Relaxed structures from a DFT study of interstitial H in amorphous In-Zn oxide (In:Zn = 2:1)

They can include metastable forms and reference structures, such as a clean host or a free molecule. Learned potentials proposed many of the starting structures, and made any amorphous part.

A periodic cell (HIn48O96Zn24, charge -1), relaxed in HSE06:
169
Lattice="13.0828 0 0 0 13.0828 0 0 0 13.0828" pbc="T T T"
O 3.014 6.052 0.028
Zn 2.047 7.769 0.054
Zn 9.66 3.763 0.19
O 5.064 11.419 0.234
O 10.493 1.937 0.43
O 6.09 7.902 0.417
O 0.115 7.888 0.64
O 5.476 1.204 0.651
O 0.362 3.052 0.666
O 8.031 12.983 0.676
O 8.105 9.685 0.836
O 3.063 3.251 0.887
O 11.041 5.017 0.948
O 3.335 9.01 0.872
O 10.712 10.78 1.049
O 0.432 11.068 1.008
O 2.345 0.141 1.121
O 10.325 7.865 1.083
In 6.025 9.895 1.149
O 8.1 2.993 1.175
O 5.426 5.254 1.322
Zn 4.276 12.885 1.455
Zn 1.786 1.919 1.619
O 8.059 6.266 1.598
In 7.03 1.207 2.045
O 1.242 5.385 1.995
In 3.395 5.114 2.054
Zn 10.189 1.651 2.325
In 12.682 4.134 2.304
In 7.133 4.383 2.296
Zn 1.86 11.726 2.312
In 5.926 7.123 2.393
In 9.684 9.449 2.368
In 12.041 11.514 2.431
In 10.072 6.231 2.465
Zn 0.423 7.201 2.455
O 3.519 10.926 2.827
O 3.938 6.954 3.035
O 6.12 9.159 3.073
O 5.15 0.144 3.232
O 11.219 3.059 3.176
In 3.205 8.872 3.173
O 11.181 0.11 3.286
O 0.976 2.235 3.404
O 12.098 6.056 3.436
O 8.645 1.08 3.496
O 6.4 2.713 3.528
O 1.18 8.598 3.532
O 8.677 10.859 3.58
O 11.44 9.882 3.748
O 3.706 3.941 3.761
O 9.101 4.893 3.836
O 9.317 7.832 3.824
O 0.532 11.973 3.767
O 6.431 5.726 3.892
In 12.887 0.842 4.439
Zn 4.744 1.69 4.383
Zn 0.268 9.995 4.473
In 4.583 11.555 4.476
In 9.572 12.46 4.498
Zn 2.178 3.148 4.673
In 7.354 9.773 4.763
In 8.093 6.447 4.868
In 10.374 3.641 4.951
In 4.946 4.864 5.078
In 7.565 1.974 5.177
Zn 10.567 8.767 5.158
O 3.854 9.36 5.211
In 12.907 6.055 5.368
O 11.484 1.921 5.673
O 6.766 7.976 5.707
O 6.21 11.212 5.681
O 3.428 2.14 5.826
O 1.082 4.267 5.797
O 3.09 12.048 5.765
O 5.908 1.108 5.998
O 8.5 0.125 6.149
O 9.04 9.478 6.169
O 6.286 3.898 6.304
O 11.532 4.723 6.315
O 11.573 7.598 6.309
O 10.895 12.101 6.309
O 0.594 0.732 6.446
O 9.006 2.879 6.354
O 3.988 6.063 6.398
O 0.517 10.281 6.373
O 1.153 6.988 6.571
In 4.798 7.963 6.576
O 8.636 6.071 6.771
In 2.616 10.299 6.79
In 2.604 0.522 6.997
In 12.804 3.002 6.975
Zn 12.763 12.003 7.021
In 10.159 0.945 7.193
Zn 0.029 8.471 7.255
In 6.526 12.595 7.304
In 5.144 2.494 7.513
In 2.234 5.442 7.455
In 7.931 8.122 7.602
In 9.531 10.921 7.62
In 7.929 4.256 7.714
In 10.715 6.149 7.733
O 3.53 8.865 7.912
O 4.348 0.645 8.19
O 6.025 7.753 8.417
O 11.485 1.949 8.461
O 0.868 3.925 8.475
O 3.78 3.881 8.458
O 7.773 10.057 8.483
O 2.421 11.617 8.482
O 6.968 2.584 8.624
O 9.849 4.468 8.759
O 9.377 7.293 8.903
O 0.733 8.969 8.937
O 10.787 9.915 8.907
O 9.586 12.674 8.878
O 12.647 12.237 8.993
O 12.285 6.256 9.122
O 1.805 1.13 9.192
Zn 2.293 2.932 9.37
O 2.513 6.318 9.429
O 7.33 5.126 9.671
Zn 7.79 12.98 9.733
In 12.915 1.09 9.838
In 3.716 8.144 9.803
In 1.022 10.77 9.825
Zn 10.504 3.07 9.9
In 3.403 12.921 9.895
Zn 12.857 4.633 9.986
Zn 6.661 6.874 10.047
In 0.627 7.384 10.249
In 11.024 11.505 10.241
In 4.025 4.922 10.283
Zn 9.159 5.477 10.35
In 6.765 9.94 10.261
In 10.13 8.46 10.371
In 7.154 3.165 10.627
O 4.764 9.786 10.661
O 12.228 2.981 10.788
O 4.898 6.693 10.89
O 7.705 8.244 11.051
O 7.559 1.209 11.191
O 2.665 3.549 11.196
O 4.538 0.72 11.304
O 9.182 3.574 11.342
O 12.01 8.157 11.349
O 2.206 8.598 11.29
O 7.396 11.62 11.279
O 2.367 11.662 11.335
O 12.759 10.949 11.396
O 5.411 3.835 11.49
O 10.072 10.089 11.628
O 0.262 5.659 11.681
O 10.273 12.858 11.745
O 9.736 6.621 11.771
O 12.921 0.579 11.85
H 11.136 0.007 12.141
Zn 6.188 13.031 12.224
In 3.534 10.231 12.298
Zn 8.956 1.218 12.529
In 4.266 2.418 12.481
Zn 12.187 2.184 12.612
Zn 0.949 12.322 12.622
In 11.675 6.59 12.739
In 1.614 4.482 12.793
Zn 4.935 6.42 12.819
In 8.942 11.336 12.838
In 12.155 9.668 12.893
In 8.293 7.659 13.041
